Relaxed structures from a DFT study of these cases:
- a single Ti adatom on bare α-Al2O3(0001)
- a 2-atom Ti cluster on bare α-Al2O3(0001)
- a 3-atom Ti cluster on bare α-Al2O3(0001)
- a 4-atom Ti cluster on bare α-Al2O3(0001)
- a 5-atom Ti cluster on bare α-Al2O3(0001)
- a 6-atom Ti cluster on bare α-Al2O3(0001)

They can include metastable forms and reference structures, such as a clean host or a free molecule. Learned potentials proposed many of the starting structures, and made any amorphous part.

A slab (Al56O84Ti3, net moment 4 μB), relaxed in r2SCAN+rVV10 with the first 35 atoms held:
143
Lattice="12.5758 0 0 -6.2879 10.891 0 0 0 25.3" pbc="T T F"
Al 0.001 0 2
Al 8.085 1.556 2
Al 3.594 3.112 2
Al -0.897 4.668 2
Al 7.187 6.224 2
Al 2.696 7.78 2
Al -1.796 9.336 2
O 11.002 0.59 2.137
O 1.299 1.069 2.137
O 3.871 1.453 2.137
O 6.511 2.146 2.137
O 9.383 2.625 2.137
O -0.621 3.009 2.137
O 2.019 3.702 2.137
O 4.892 4.181 2.137
O 7.464 4.565 2.137
O -2.472 5.258 2.137
O 0.401 5.737 2.137
O 2.972 6.121 2.137
O 5.612 6.814 2.137
O -4.091 7.293 2.137
O -1.519 7.677 2.137
O 1.121 8.369 2.137
O 3.994 8.848 2.137
O 6.565 9.233 2.137
O -3.37 9.925 2.137
O -0.498 10.404 2.137
O 2.074 10.789 2.137
Al 5.39 1.038 3.002
Al 0.899 2.593 3.002
Al 8.984 4.149 3.002
Al 4.492 5.705 3.002
Al 0.001 7.261 3.002
Al -4.49 8.817 3.002
Al 3.594 10.373 3.002
Al 2.698 0.529 3.273
Al 10.778 2.081 3.286
Al 6.288 3.626 3.286
Al 1.795 5.187 3.292
Al -2.69 6.731 3.282
Al 5.381 8.296 3.287
Al 0.907 9.856 3.281
O 4.266 0.049 4.27
O 6.795 0.561 4.279
O 9.603 0.931 4.284
O -0.221 1.627 4.271
O 2.296 2.112 4.272
O 5.101 2.486 4.275
O 7.876 3.188 4.279
O 10.377 3.687 4.275
O 0.612 4.044 4.279
O 3.377 4.732 4.283
O 5.883 5.219 4.279
O 8.683 5.631 4.306
O -1.114 6.288 4.282
O 1.406 6.785 4.29
O 4.205 7.157 4.29
O 6.977 7.831 4.303
O -3.093 8.344 4.271
O -0.268 8.708 4.257
O 2.494 9.397 4.283
O 5.017 9.885 4.301
O -4.791 10.259 4.281
Al -1.753 9.319 5.094
Al -0.01 0.041 5.168
Al 8.097 1.568 5.183
Al 3.587 3.113 5.171
Al -0.899 4.668 5.188
Al 7.141 6.19 5.191
Al 2.695 7.781 5.197
Al -4.495 8.812 5.489
Al 5.418 1.054 5.607
Al 0.891 2.625 5.616
Al 8.99 4.158 5.599
Al 4.468 5.696 5.607
Al 0.022 7.236 5.626
Al 3.592 10.365 5.601
O 1.106 0.952 6.43
O 3.871 1.649 6.427
O 6.714 2.056 6.442
O -1.526 7.895 6.431
O -0.7 10.289 6.43
O 8.374 0.103 6.481
O 11.201 0.457 6.476
O 9.209 2.538 6.483
O -0.635 3.225 6.456
O 2.215 3.574 6.481
O 4.708 4.074 6.481
O 7.483 4.809 6.496
O -2.303 5.161 6.487
O 0.223 5.609 6.467
O 2.967 6.323 6.502
O 5.786 6.69 6.481
O 1.291 8.276 6.483
O 3.812 8.75 6.503
O -3.252 9.799 6.489
O 8.334 7.337 6.615
O 6.677 9.392 6.596
Al 2.684 0.564 7.296
Al 10.801 2.094 7.493
Al 6.266 3.586 7.503
Al 1.775 5.162 7.524
Al -2.628 6.72 7.521
Al 5.351 8.265 7.545
Al 0.887 9.88 7.499
Al -1.763 9.332 7.595
Al -0.011 0.036 7.789
Al 8.059 1.553 7.765
Al 3.607 3.086 7.764
Al -0.853 4.66 7.783
Al 7.161 6.193 7.821
Al 2.633 7.763 7.788
Al -4.525 8.755 8.109
O 6.9 0.468 8.577
O 9.604 1.142 8.616
O -0.354 1.562 8.6
O 2.458 1.935 8.593
O 5.116 2.611 8.583
O 7.69 3.089 8.63
O -2.006 3.57 8.637
O 0.643 4.184 8.632
O 8.723 5.817 8.641
O -1.248 6.215 8.603
O 1.509 6.673 8.64
O 6.767 7.736 8.631
O -2.894 8.322 8.646
O -0.343 8.915 8.647
O 2.267 9.307 8.647
O 5.156 9.798 8.635
O -4.717 10.446 8.623
O -2.181 10.844 8.608
O 3.187 4.598 8.65
O 6.036 5.085 8.65
O 4.17 7.341 8.654
Al 8.995 4.152 8.782
Al 4.465 5.685 8.829
Al 3.573 10.373 8.792
Al 0.904 2.585 9.235
Al -0.011 7.256 9.226
Al 5.439 1.066 9.351
Ti 2.711 0.439 10.137
Ti -1.816 9.418 10.24
Ti 4.451 0.272 11.918

A slab (Al56O84Ti3, net moment 4 μB), relaxed in PBEsol with the first 35 atoms held:
143
Lattice="12.5758 0 0 -6.2879 10.891 0 0 0 25.3" pbc="T T F"
Al 0.001 0 2
Al 8.085 1.556 2
Al 3.594 3.112 2
Al -0.897 4.668 2
Al 7.187 6.224 2
Al 2.696 7.78 2
Al -1.796 9.336 2
O 11.002 0.59 2.137
O 1.299 1.069 2.137
O 3.871 1.453 2.137
O 6.511 2.146 2.137
O 9.383 2.625 2.137
O -0.621 3.009 2.137
O 2.019 3.702 2.137
O 4.892 4.181 2.137
O 7.464 4.565 2.137
O -2.472 5.258 2.137
O 0.401 5.737 2.137
O 2.972 6.121 2.137
O 5.612 6.814 2.137
O -4.091 7.293 2.137
O -1.519 7.677 2.137
O 1.121 8.369 2.137
O 3.994 8.848 2.137
O 6.565 9.233 2.137
O -3.37 9.925 2.137
O -0.498 10.404 2.137
O 2.074 10.789 2.137
Al 5.39 1.038 3.002
Al 0.899 2.593 3.002
Al 8.984 4.149 3.002
Al 4.492 5.705 3.002
Al 0.001 7.261 3.002
Al -4.49 8.817 3.002
Al 3.594 10.373 3.002
Al 2.695 0.517 3.303
Al 10.787 2.077 3.288
Al 6.285 3.628 3.283
Al 1.792 5.187 3.297
Al -2.69 6.744 3.301
Al 5.391 8.304 3.298
Al 0.898 9.849 3.294
O 4.27 0.059 4.308
O 6.776 0.552 4.263
O 9.602 0.932 4.264
O -0.213 1.621 4.286
O 2.292 2.106 4.288
O 5.092 2.5 4.298
O 7.862 3.189 4.262
O 10.384 3.68 4.282
O 0.618 4.051 4.286
O 3.382 4.73 4.279
O 5.896 5.238 4.291
O 8.704 5.607 4.297
O -1.106 6.293 4.291
O 1.421 6.781 4.313
O 4.205 7.154 4.294
O 6.957 7.831 4.321
O -3.093 8.334 4.313
O -0.281 8.707 4.299
O 2.479 9.398 4.289
O 4.999 9.889 4.289
O -4.776 10.257 4.3
Al 8.078 1.551 5.077
Al 0.006 0.002 5.191
Al 3.563 3.102 5.192
Al -0.886 4.679 5.184
Al 7.205 6.216 5.204
Al 2.702 7.799 5.222
Al -1.787 9.324 5.22
Al 4.48 5.712 5.504
Al 5.356 1.018 5.629
Al 0.906 2.587 5.633
Al 9.006 4.175 5.609
Al 0.012 7.26 5.615
Al -4.491 8.821 5.628
Al 3.595 10.353 5.622
O 8.347 0.118 6.437
O 11.179 0.491 6.448
O 6.695 2.049 6.407
O 9.188 2.526 6.416
O 1.096 0.964 6.513
O 3.863 1.694 6.509
O -0.635 3.232 6.454
O 2.205 3.596 6.471
O 4.711 4.147 6.501
O 7.466 4.771 6.469
O -2.278 5.144 6.502
O 0.226 5.642 6.511
O 8.281 7.179 6.526
O -1.491 7.876 6.535
O 1.311 8.253 6.523
O 3.808 8.735 6.477
O 6.567 9.428 6.529
O -3.198 9.821 6.54
O -0.664 10.304 6.504
O 3.056 6.281 6.566
O 5.707 6.621 6.622
Al 10.775 2.084 7.305
Al 6.286 3.608 7.31
Al -2.689 6.713 7.548
Al 0.929 9.874 7.528
Al 2.692 0.549 7.572
Al 8.082 1.552 7.573
Al 1.781 5.153 7.557
Al 5.358 8.356 7.59
Al 12.546 0.02 7.797
Al 3.537 3.083 7.813
Al -0.907 4.642 7.79
Al 7.229 6.19 7.846
Al -1.779 9.392 7.827
Al 2.708 7.849 7.861
Al 4.481 5.743 8.141
O 9.588 1.187 8.579
O -0.481 1.579 8.639
O 5.166 2.682 8.587
O 7.685 3.05 8.623
O 0.608 4.202 8.637
O 3.233 4.64 8.63
O 4.146 0.041 8.685
O 7.019 0.537 8.67
O 2.408 2.023 8.702
O 10.497 3.508 8.665
O 6.044 5.036 8.669
O 8.729 5.724 8.678
O -1.3 6.163 8.687
O 1.578 6.68 8.658
Al -0.009 7.272 8.728
O 4.227 7.369 8.668
O 6.793 7.733 8.682
O -2.901 8.23 8.673
O -0.249 8.96 8.687
O 2.342 9.402 8.654
O 5.108 9.844 8.658
O -4.791 10.502 8.693
Al -4.489 8.831 8.767
Al 0.857 2.599 9.26
Al 5.416 1.048 9.36
Al 8.974 4.158 9.43
Al 3.598 10.415 9.368
Ti 6.268 3.483 10.133
Ti 8.005 1.65 10.232
Ti 10.647 2.105 10.172

A slab (Al56O84Ti3, net moment 4 μB), relaxed in rev-vdW-DF2 with the first 35 atoms held:
143
Lattice="12.5758 0 0 -6.2879 10.891 0 0 0 25.3" pbc="T T F"
Al 0.001 0 2
Al 8.085 1.556 2
Al 3.594 3.112 2
Al -0.897 4.668 2
Al 7.187 6.224 2
Al 2.696 7.78 2
Al -1.796 9.336 2
O 11.002 0.59 2.137
O 1.299 1.069 2.137
O 3.871 1.453 2.137
O 6.511 2.146 2.137
O 9.383 2.625 2.137
O -0.621 3.009 2.137
O 2.019 3.702 2.137
O 4.892 4.181 2.137
O 7.464 4.565 2.137
O -2.472 5.258 2.137
O 0.401 5.737 2.137
O 2.972 6.121 2.137
O 5.612 6.814 2.137
O -4.091 7.293 2.137
O -1.519 7.677 2.137
O 1.121 8.369 2.137
O 3.994 8.848 2.137
O 6.565 9.233 2.137
O -3.37 9.925 2.137
O -0.498 10.404 2.137
O 2.074 10.789 2.137
Al 5.39 1.038 3.002
Al 0.899 2.593 3.002
Al 8.984 4.149 3.002
Al 4.492 5.705 3.002
Al 0.001 7.261 3.002
Al -4.49 8.817 3.002
Al 3.594 10.373 3.002
Al 2.694 0.516 3.311
Al 10.787 2.076 3.296
Al 6.285 3.628 3.292
Al 1.792 5.188 3.305
Al -2.689 6.745 3.308
Al 5.391 8.304 3.306
Al 0.897 9.848 3.302
O 4.271 0.059 4.316
O 6.778 0.553 4.274
O 9.6 0.935 4.275
O -0.214 1.619 4.297
O 2.295 2.105 4.297
O 5.093 2.501 4.307
O 7.862 3.187 4.273
O 10.386 3.679 4.294
O 0.619 4.05 4.294
O 3.381 4.729 4.291
O 5.897 5.238 4.303
O 8.704 5.606 4.306
O -1.108 6.292 4.301
O 1.421 6.781 4.322
O 4.204 7.155 4.306
O 6.954 7.83 4.33
O -3.094 8.333 4.319
O -0.282 8.709 4.308
O 2.478 9.399 4.297
O 4.999 9.89 4.297
O -4.777 10.259 4.308
Al 8.079 1.551 5.095
Al 0.005 0 5.204
Al 3.565 3.102 5.205
Al -0.884 4.678 5.197
Al 7.207 6.217 5.215
Al 2.699 7.801 5.233
Al -1.791 9.323 5.229
Al 4.479 5.713 5.525
Al 5.358 1.017 5.644
Al 0.906 2.586 5.647
Al 9.007 4.174 5.624
Al 0.009 7.261 5.639
Al -4.493 8.822 5.649
Al 3.595 10.355 5.637
O 6.696 2.049 6.432
O 9.191 2.527 6.444
O 8.349 0.119 6.462
O 11.177 0.495 6.471
O 1.099 0.964 6.534
O 3.865 1.69 6.526
O -0.635 3.228 6.475
O 2.205 3.595 6.491
O 4.714 4.143 6.52
O 7.466 4.768 6.489
O -2.278 5.146 6.524
O 0.227 5.636 6.525
O 8.281 7.176 6.539
O -1.503 7.878 6.547
O 1.313 8.258 6.537
O 3.809 8.738 6.494
O 6.561 9.431 6.541
O -0.661 10.303 6.525
O 3.05 6.28 6.588
O 5.705 6.627 6.645
O -3.196 9.825 6.552
Al 10.777 2.084 7.334
Al 6.288 3.607 7.336
Al 0.927 9.873 7.547
Al 2.693 0.543 7.588
Al 8.082 1.553 7.605
Al 1.778 5.153 7.572
Al -2.688 6.718 7.562
Al 5.359 8.36 7.604
Al 12.548 0.021 7.821
Al 3.542 3.08 7.834
Al -0.904 4.644 7.812
Al -1.781 9.386 7.843
Al 7.232 6.195 7.864
Al 2.702 7.85 7.878
Al 4.482 5.748 8.19
O 9.587 1.179 8.62
O 5.165 2.675 8.618
O 4.145 0.033 8.707
O 7.01 0.54 8.699
O -0.469 1.582 8.672
O 2.411 2.021 8.723
O 7.693 3.056 8.664
O 10.497 3.513 8.696
O 0.609 4.2 8.664
O 3.233 4.638 8.655
O 6.047 5.042 8.696
O 8.729 5.728 8.701
O -1.294 6.167 8.716
O 1.573 6.683 8.69
O 4.222 7.377 8.694
O 6.797 7.737 8.712
O -2.907 8.234 8.703
O -0.254 8.95 8.717
O 2.339 9.4 8.681
O 5.108 9.847 8.683
O -4.792 10.495 8.722
Al -0.006 7.27 8.864
Al -4.49 8.83 8.886
Al 0.87 2.601 9.302
Al 5.404 1.04 9.401
Al 3.598 10.401 9.41
Al 8.982 4.169 9.466
Ti 10.657 2.103 10.223
Ti 6.254 3.49 10.189
Ti 8.008 1.644 10.282

A slab (Al56O84Ti4, net moment 4 μB), relaxed in r2SCAN+rVV10 with the first 35 atoms held:
144
Lattice="12.5758 0 0 -6.2879 10.891 0 0 0 25.3" pbc="T T F"
Al 0.001 0 2
Al 8.085 1.556 2
Al 3.594 3.112 2
Al -0.897 4.668 2
Al 7.187 6.224 2
Al 2.696 7.78 2
Al -1.796 9.336 2
O 11.002 0.59 2.137
O 1.299 1.069 2.137
O 3.871 1.453 2.137
O 6.511 2.146 2.137
O 9.383 2.625 2.137
O -0.621 3.009 2.137
O 2.019 3.702 2.137
O 4.892 4.181 2.137
O 7.464 4.565 2.137
O -2.472 5.258 2.137
O 0.401 5.737 2.137
O 2.972 6.121 2.137
O 5.612 6.814 2.137
O -4.091 7.293 2.137
O -1.519 7.677 2.137
O 1.121 8.369 2.137
O 3.994 8.848 2.137
O 6.565 9.233 2.137
O -3.37 9.925 2.137
O -0.498 10.404 2.137
O 2.074 10.789 2.137
Al 5.39 1.038 3.002
Al 0.899 2.593 3.002
Al 8.984 4.149 3.002
Al 4.492 5.705 3.002
Al 0.001 7.261 3.002
Al -4.49 8.817 3.002
Al 3.594 10.373 3.002
Al 2.696 0.524 3.287
Al 10.778 2.069 3.282
Al 6.288 3.629 3.29
Al 1.804 5.188 3.277
Al -2.697 6.74 3.274
Al 5.386 8.299 3.286
Al 0.903 9.856 3.287
O 4.259 0.05 4.308
O 6.786 0.558 4.294
O 9.596 0.928 4.283
O -0.214 1.618 4.278
O 2.303 2.115 4.283
O 5.099 2.481 4.289
O 7.864 3.173 4.294
O 10.373 3.668 4.254
O 0.617 4.045 4.257
O 3.381 4.729 4.281
O 5.888 5.219 4.281
O 8.683 5.612 4.288
O -1.117 6.295 4.253
O 1.403 6.79 4.274
O 4.21 7.159 4.276
O 6.977 7.839 4.276
O -3.089 8.352 4.285
O -0.28 8.716 4.282
O 2.488 9.401 4.277
O 5.012 9.894 4.298
O -4.778 10.264 4.287
Al -0.903 4.662 5.071
Al 0.006 0.018 5.204
Al 8.089 1.546 5.196
Al 3.597 3.114 5.182
Al 7.159 6.213 5.183
Al 2.707 7.789 5.168
Al -1.774 9.326 5.185
Al -4.504 8.822 5.505
Al 5.384 1.043 5.61
Al 0.901 2.578 5.608
Al 8.954 4.133 5.613
Al 4.501 5.701 5.616
Al 0.022 7.284 5.596
Al 3.601 10.37 5.599
O -0.629 3.235 6.419
O -2.289 5.168 6.394
O 0.209 5.632 6.409
O 2.963 6.336 6.441
O -1.519 7.882 6.442
O 8.379 0.099 6.498
O 11.191 0.475 6.49
O 1.113 0.961 6.459
O 3.865 1.658 6.503
O 6.681 2.043 6.508
O 9.209 2.518 6.469
O 2.19 3.61 6.454
O 4.688 4.082 6.502
O 7.464 4.806 6.495
O 5.801 6.705 6.456
O 8.311 7.253 6.497
O 1.321 8.255 6.469
O 3.819 8.749 6.483
O 6.637 9.402 6.537
O -0.709 10.295 6.487
O -3.281 9.733 6.611
Al 1.789 5.203 7.298
Al -2.683 6.724 7.313
Al 10.799 2.088 7.475
Al 6.288 3.654 7.536
Al 5.378 8.271 7.52
Al 0.904 9.831 7.502
Al 2.666 0.575 7.556
Al -0.908 4.672 7.558
Al 0.008 0.06 7.821
Al 8.097 1.602 7.786
Al 3.567 3.134 7.777
Al 7.153 6.2 7.793
Al 2.685 7.759 7.755
Al -1.752 9.307 7.81
Al -4.477 8.852 8.174
O 6.97 0.456 8.63
O 9.624 1.162 8.64
O -0.363 1.613 8.613
O 2.419 2.066 8.63
O 7.728 3.137 8.638
O -2.018 3.633 8.568
O 0.565 4.274 8.609
O 3.13 4.692 8.643
O 8.758 5.797 8.605
O -1.279 6.164 8.596
O 1.507 6.615 8.605
O 4.199 7.314 8.6
O 6.827 7.758 8.592
O -2.915 8.145 8.65
O -0.243 8.847 8.597
O 2.302 9.28 8.641
O 5.16 9.797 8.621
O -4.763 10.485 8.632
O -2.181 10.853 8.64
O 5.091 2.711 8.657
O 6.014 5.136 8.664
Al 5.393 1.05 8.795
Al 3.584 10.379 8.77
Al 4.477 5.72 9.184
Al 0.905 2.598 9.312
Al 8.984 4.144 9.304
Al 0.003 7.305 9.372
Ti -0.996 4.486 10.225
Ti 1.669 5.267 10.178
Ti -2.6 6.545 10.176
Ti -0.239 6.182 11.828

A slab (Al56O84Ti4, net moment 6 μB), relaxed in r2SCAN+rVV10 with the first 35 atoms held:
144
Lattice="12.5758 0 0 -6.2879 10.891 0 0 0 25.3" pbc="T T F"
Al 0.001 0 2
Al 8.085 1.556 2
Al 3.594 3.112 2
Al -0.897 4.668 2
Al 7.187 6.224 2
Al 2.696 7.78 2
Al -1.796 9.336 2
O 11.002 0.59 2.137
O 1.299 1.069 2.137
O 3.871 1.453 2.137
O 6.511 2.146 2.137
O 9.383 2.625 2.137
O -0.621 3.009 2.137
O 2.019 3.702 2.137
O 4.892 4.181 2.137
O 7.464 4.565 2.137
O -2.472 5.258 2.137
O 0.401 5.737 2.137
O 2.972 6.121 2.137
O 5.612 6.814 2.137
O -4.091 7.293 2.137
O -1.519 7.677 2.137
O 1.121 8.369 2.137
O 3.994 8.848 2.137
O 6.565 9.233 2.137
O -3.37 9.925 2.137
O -0.498 10.404 2.137
O 2.074 10.789 2.137
Al 5.39 1.038 3.002
Al 0.899 2.593 3.002
Al 8.984 4.149 3.002
Al 4.492 5.705 3.002
Al 0.001 7.261 3.002
Al -4.49 8.817 3.002
Al 3.594 10.373 3.002
Al 2.7 0.519 3.271
Al 10.776 2.078 3.288
Al 6.294 3.631 3.282
Al 1.793 5.191 3.276
Al -2.692 6.738 3.283
Al 5.384 8.295 3.286
Al 0.902 9.854 3.289
O 4.274 0.047 4.285
O 6.798 0.559 4.294
O 9.603 0.931 4.299
O -0.22 1.621 4.287
O 2.293 2.106 4.254
O 5.113 2.481 4.255
O 7.875 3.18 4.287
O 10.376 3.678 4.279
O 0.604 4.041 4.274
O 3.375 4.733 4.259
O 5.891 5.226 4.278
O 8.686 5.62 4.303
O -1.12 6.29 4.272
O 1.401 6.787 4.277
O 4.205 7.16 4.281
O 6.977 7.842 4.286
O -3.09 8.347 4.27
O -0.275 8.712 4.276
O 2.492 9.402 4.289
O 5.014 9.89 4.312
O -4.791 10.265 4.282
Al 3.602 3.107 5.078
Al -0.001 0.02 5.193
Al 8.095 1.567 5.202
Al -0.913 4.675 5.168
Al 7.161 6.215 5.207
Al 2.693 7.782 5.181
Al -1.77 9.318 5.174
Al -4.491 8.807 5.484
Al 5.425 1.023 5.613
Al 0.866 2.599 5.595
Al 8.977 4.158 5.605
Al 4.503 5.71 5.613
Al 0.003 7.272 5.613
Al 3.596 10.367 5.614
O 3.86 1.661 6.391
O 2.203 3.574 6.412
O 4.699 4.056 6.427
O 0.214 5.621 6.43
O 2.962 6.317 6.442
O 8.372 0.101 6.509
O 11.21 0.47 6.508
O 1.121 0.967 6.454
O 6.687 2.052 6.48
O 9.203 2.543 6.507
O -0.622 3.235 6.48
O 7.466 4.791 6.498
O -2.301 5.159 6.485
O 5.799 6.704 6.457
O -1.52 7.895 6.45
O 1.313 8.245 6.497
O 3.822 8.744 6.507
O -3.253 9.791 6.483
O -0.701 10.281 6.477
O 8.304 7.297 6.553
O 6.684 9.405 6.599
Al 2.718 0.534 7.29
Al 1.786 5.168 7.285
Al 10.809 2.097 7.524
Al 6.252 3.634 7.509
Al -2.662 6.747 7.526
Al 0.883 9.846 7.534
Al 3.6 3.1 7.574
Al 5.35 8.233 7.567
Al 0.006 0.054 7.823
Al 8.045 1.548 7.791
Al -0.881 4.68 7.754
Al 7.114 6.186 7.834
Al 2.692 7.743 7.775
Al -1.745 9.31 7.774
Al -4.526 8.766 8.091
O 4.105 0.025 8.549
O 6.896 0.462 8.632
O 9.607 1.142 8.638
O 2.503 1.99 8.622
O 5.016 2.668 8.623
O 0.689 4.245 8.59
O 3.167 4.586 8.585
O 5.957 5.099 8.619
O 8.696 5.797 8.621
O -1.251 6.212 8.601
O 1.543 6.593 8.626
O 4.185 7.262 8.628
O 6.773 7.743 8.628
O -2.941 8.27 8.588
O 5.169 9.799 8.648
O -4.7 10.463 8.633
O -0.31 1.595 8.654
O 7.657 3.085 8.65
O -2 3.582 8.65
O -0.263 8.87 8.652
O 2.296 9.274 8.656
Al 8.98 4.14 8.777
Al 3.582 10.367 8.794
Al -0.016 7.256 9.202
Al 5.406 1.049 9.332
Al 0.919 2.633 9.359
Al 4.468 5.677 9.355
Ti 2.844 0.402 10.109
Ti 3.534 3.022 10.246
Ti 1.813 5.149 10.15
Ti 4.266 1.273 11.938

A slab (Al56O84Ti4, net moment 2 μB), relaxed in r2SCAN+rVV10 with the first 35 atoms held:
144
Lattice="12.5758 0 0 -6.2879 10.891 0 0 0 25.3" pbc="T T F"
Al 0.001 0 2
Al 8.085 1.556 2
Al 3.594 3.112 2
Al -0.897 4.668 2
Al 7.187 6.224 2
Al 2.696 7.78 2
Al -1.796 9.336 2
O 11.002 0.59 2.137
O 1.299 1.069 2.137
O 3.871 1.453 2.137
O 6.511 2.146 2.137
O 9.383 2.625 2.137
O -0.621 3.009 2.137
O 2.019 3.702 2.137
O 4.892 4.181 2.137
O 7.464 4.565 2.137
O -2.472 5.258 2.137
O 0.401 5.737 2.137
O 2.972 6.121 2.137
O 5.612 6.814 2.137
O -4.091 7.293 2.137
O -1.519 7.677 2.137
O 1.121 8.369 2.137
O 3.994 8.848 2.137
O 6.565 9.233 2.137
O -3.37 9.925 2.137
O -0.498 10.404 2.137
O 2.074 10.789 2.137
Al 5.39 1.038 3.002
Al 0.899 2.593 3.002
Al 8.984 4.149 3.002
Al 4.492 5.705 3.002
Al 0.001 7.261 3.002
Al -4.49 8.817 3.002
Al 3.594 10.373 3.002
Al 2.696 0.525 3.288
Al 10.778 2.069 3.282
Al 6.288 3.629 3.29
Al 1.804 5.188 3.277
Al -2.697 6.739 3.273
Al 5.385 8.299 3.286
Al 0.903 9.856 3.288
O 4.261 0.05 4.31
O 6.786 0.556 4.298
O 9.597 0.928 4.286
O -0.214 1.619 4.278
O 2.304 2.115 4.284
O 5.101 2.48 4.29
O 7.864 3.171 4.295
O 10.372 3.667 4.254
O 0.616 4.046 4.256
O 3.381 4.73 4.28
O 5.887 5.219 4.279
O 8.684 5.611 4.287
O -1.118 6.296 4.253
O 1.402 6.792 4.274
O 4.209 7.16 4.276
O 6.978 7.84 4.273
O -3.087 8.352 4.284
O -0.281 8.716 4.285
O 2.488 9.402 4.279
O 5.014 9.895 4.3
O -4.778 10.264 4.287
Al -0.903 4.663 5.071
Al 0.007 0.021 5.205
Al 8.089 1.544 5.199
Al 3.598 3.115 5.183
Al 7.159 6.212 5.179
Al 2.707 7.789 5.171
Al -1.775 9.326 5.188
Al -4.502 8.822 5.498
Al 5.385 1.042 5.613
Al 0.902 2.579 5.609
Al 8.953 4.131 5.613
Al 4.499 5.701 5.618
Al 0.022 7.284 5.596
Al 3.602 10.371 5.601
O -0.631 3.232 6.419
O -2.289 5.164 6.394
O 0.207 5.635 6.409
O 2.962 6.339 6.442
O -1.519 7.881 6.447
O 8.38 0.098 6.503
O 11.193 0.475 6.493
O 1.111 0.963 6.461
O 3.867 1.657 6.508
O 6.681 2.041 6.512
O 9.211 2.518 6.474
O 2.193 3.611 6.451
O 4.69 4.08 6.499
O 7.463 4.804 6.489
O 5.802 6.704 6.454
O 8.31 7.253 6.49
O 1.317 8.255 6.477
O 3.819 8.75 6.485
O 6.644 9.398 6.543
O -0.706 10.291 6.497
O -3.281 9.734 6.607
Al 1.789 5.205 7.302
Al -2.687 6.722 7.308
Al 10.8 2.09 7.485
Al 6.289 3.655 7.538
Al 5.377 8.268 7.522
Al 0.904 9.825 7.513
Al 2.664 0.58 7.56
Al -0.907 4.665 7.556
Al 0.007 0.065 7.825
Al 8.098 1.6 7.79
Al 3.568 3.138 7.78
Al 7.15 6.199 7.784
Al 2.687 7.757 7.762
Al -1.752 9.307 7.816
Al -4.49 8.859 8.148
O 6.969 0.453 8.636
O 9.624 1.161 8.645
O -0.36 1.617 8.613
O 2.412 2.073 8.631
O 7.735 3.138 8.643
O -2.006 3.635 8.59
O 0.576 4.282 8.59
O 3.14 4.697 8.639
O 8.757 5.791 8.585
O -1.29 6.153 8.601
O 1.512 6.62 8.615
O 4.203 7.313 8.601
O 6.83 7.756 8.591
O -2.931 8.157 8.64
O -0.249 8.833 8.621
O 2.303 9.279 8.648
O 5.162 9.796 8.623
O -4.762 10.488 8.632
O -2.182 10.853 8.646
O 5.093 2.713 8.659
O 6.019 5.136 8.659
Al 5.393 1.051 8.789
Al 3.586 10.378 8.771
Al 4.489 5.723 9.206
Al 0.895 2.616 9.315
Al 8.993 4.15 9.3
Al -0.01 7.268 9.36
Ti -0.979 4.616 10.221
Ti 1.712 5.235 10.178
Ti -2.686 6.613 10.17
Ti -0.329 6.265 11.904
